Relaxed structures: Fm-3m Pt(111) on Fddd TiSi2(010)

3 cells of Pt(111) on 1 of TiSi2(010), with [11-2] along [100]; the film is strained by +1.9% and −0.9% in the plane and −0.5% along its normal. The learned potential PET-MAD placed the film on the substrate, for up to three pairs of terminations. DFT then relaxed up to 6 Å on each side of the interface, with the rest of the substrate held and the rest of the film rigid, and the same atoms of each slab alone.

The interface (Pt18Si12Ti6), relaxed in r2SCAN+rVV10:
36
Lattice="4.7772 0 0 2.3886 4.2541 0 0 0 38.4" pbc="T T F"
Si 3.573 2.115 7.087
Ti 2.394 4.252 7.621
Si 5.971 2.13 8.363
Si 2.391 0 8.767
Ti 3.581 2.128 9.694
Si 4.777 0.001 10.377
Si 5.968 2.126 10.935
Ti 2.389 0.001 11.668
Si 3.583 2.127 12.392
Si 0 0 13.014
Ti 1.196 2.125 13.769
Si 4.779 4.252 14.428
Si 3.585 2.122 15.048
Ti 2.392 4.249 15.809
Si 1.199 2.122 16.483
Si 4.775 4.251 17.101
Ti 3.592 2.12 17.796
Si 7.136 4.225 18.383
Pt 4.813 4.215 19.546
Pt 4.83 1.464 20.124
Pt 2.422 2.727 20.126
Pt 3.944 0.048 22.314
Pt 3.985 2.91 22.346
Pt 1.594 1.445 22.37
Pt 0.796 0.056 24.613
Pt 3.196 1.476 24.614
Pt 5.577 2.904 24.593
Pt 2.413 0.043 26.838
Pt 4.802 1.461 26.838
Pt 2.413 2.879 26.838
Pt 4.017 0.044 29.073
Pt 1.628 1.462 29.073
Pt 4.017 2.88 29.073
Pt 0.841 0.047 31.347
Pt 3.23 1.465 31.347
Pt 5.618 2.883 31.347

The strained slab of Fm-3m Pt(111) alone (Pt18), relaxed in r2SCAN+rVV10:
18
Lattice="4.7772 0 0 2.3886 4.2541 0 0 0 25.6" pbc="T T F"
Pt 2.346 0.064 7.21
Pt 4.735 1.482 7.21
Pt 2.346 2.9 7.21
Pt 3.965 0.061 9.477
Pt 1.576 1.479 9.477
Pt 3.965 2.897 9.477
Pt 0.811 0.039 11.702
Pt 3.199 1.457 11.703
Pt 5.588 2.875 11.702
Pt 2.426 0.031 13.917
Pt 4.815 1.45 13.917
Pt 2.426 2.868 13.917
Pt 4.03 0.032 16.152
Pt 1.641 1.45 16.152
Pt 4.03 2.868 16.152
Pt 0.854 0.035 18.426
Pt 3.242 1.453 18.426
Pt 5.631 2.871 18.426
